Relaxed structures: Cd0.3125Mg0.6875S/ZnSe on GaAs(110)

Each layer is strained to the substrate's lattice, and an alloy is one quasirandom cell.

A superlattice of the two layers (Cd10Mg22S32Se32Zn32), relaxed in r2SCAN:
128
Lattice="7.9917 0 0 0 11.302 0 0 0 32.3209" pbc="T T T"
S 2.002 4.169 1.031
S 5.993 4.15 1.04
Mg 4.004 5.556 1.049
S 2.001 9.77 0.986
Cd 7.977 11.28 1.036
Mg 7.986 5.555 1.068
S 5.993 9.722 1.052
Cd 4.013 11.289 1.073
S 7.99 1.442 3.101
Mg 2.012 2.795 3.065
Mg 5.98 2.802 3.096
S 4.068 6.882 3.085
S 7.926 6.899 3.099
Cd 2.007 8.347 3.077
Mg 5.99 8.358 3.072
S 3.997 1.391 3.187
S 2 4.234 5.037
S 5.993 4.162 5.133
Mg 4.017 5.58 5.137
Mg 7.972 5.578 5.142
S 5.926 9.711 5.105
Mg 4.01 11.218 5.131
Cd 7.967 11.215 5.119
S 2.055 9.775 5.178
S 4.063 1.329 7.112
Cd 2.018 2.817 7.138
Mg 2.001 8.34 7.148
Mg 5.986 8.352 7.142
S 7.932 1.387 7.171
Mg 5.981 2.808 7.159
S 3.997 6.935 7.168
S 7.987 6.946 7.167
S 2.001 9.728 9.144
S 5.987 4.147 9.197
Mg 4.014 5.577 9.203
Mg 7.971 5.574 9.203
S 5.992 9.664 9.197
Cd 4.016 11.248 9.231
Cd 7.972 11.234 9.232
S 2.002 4.214 9.257
Mg 2.01 2.797 11.241
Mg 5.979 2.806 11.245
Mg 5.99 8.356 11.24
S 3.997 1.383 11.323
S 7.989 1.434 11.268
S 4.071 6.879 11.259
S 7.921 6.891 11.259
Cd 2.005 8.337 11.254
S 1.999 4.222 13.215
S 5.926 9.737 13.241
S 5.992 4.146 13.292
Mg 4.015 5.571 13.314
Mg 7.972 5.568 13.308
S 2.053 9.795 13.325
Mg 4.008 11.23 13.29
Cd 7.967 11.233 13.311
S 4.058 1.294 15.315
Cd 2.018 2.788 15.303
Mg 5.979 2.774 15.3
S 3.996 6.99 15.316
S 7.986 7.002 15.3
Mg 2 8.389 15.308
Mg 5.985 8.397 15.279
S 7.934 1.355 15.404
Zn 4.007 0.062 17.295
Zn 7.98 0.062 17.335
Se 5.989 4.326 17.336
Zn 4.01 5.762 17.306
Zn 7.973 5.761 17.285
Se 5.995 9.934 17.334
Se 1.997 9.96 17.334
Se 1.998 4.372 17.398
Se 3.997 1.488 19.298
Se 7.989 1.494 19.324
Zn 5.991 2.915 19.335
Se 7.99 7.148 19.315
Se 3.997 7.154 19.325
Zn 1.996 8.569 19.343
Zn 1.998 2.905 19.355
Zn 5.995 8.565 19.355
Zn 3.994 0.087 21.313
Zn 7.991 0.084 21.326
Se 1.998 4.318 21.348
Se 5.992 4.318 21.336
Zn 3.995 5.731 21.32
Zn 7.99 5.73 21.316
Se 1.997 9.974 21.341
Se 5.992 9.976 21.347
Se 3.995 1.495 23.319
Se 7.991 1.498 23.325
Zn 1.998 2.907 23.347
Zn 5.992 2.908 23.34
Se 3.995 7.142 23.323
Se 7.99 7.142 23.321
Zn 1.997 8.553 23.338
Zn 5.992 8.554 23.343
Zn 3.997 0.079 25.314
Zn 7.99 0.077 25.313
Se 1.998 4.32 25.343
Se 5.994 4.32 25.339
Zn 0 5.734 25.325
Zn 3.997 5.733 25.324
Se 1.998 9.971 25.333
Se 5.994 9.968 25.341
Se 0.001 1.489 27.312
Se 3.998 1.487 27.319
Zn 2 2.902 27.342
Zn 5.994 2.903 27.34
Se 0.001 7.154 27.322
Se 3.998 7.155 27.319
Zn 2 8.565 27.339
Zn 5.995 8.566 27.352
Zn 0.002 0.074 29.301
Zn 3.999 0.075 29.316
Se 2.001 4.329 29.336
Se 5.995 4.329 29.336
Zn 0.002 5.744 29.318
Zn 3.998 5.744 29.311
Se 2 9.962 29.355
Se 5.996 9.96 29.372
Se 0.002 1.542 31.255
Se 3.999 1.536 31.277
Se 0.002 7.109 31.342
Se 3.999 7.113 31.332
Zn 2 8.524 31.347
Zn 2.001 2.946 31.364
Zn 5.997 2.944 31.362
Zn 5.997 8.527 31.372
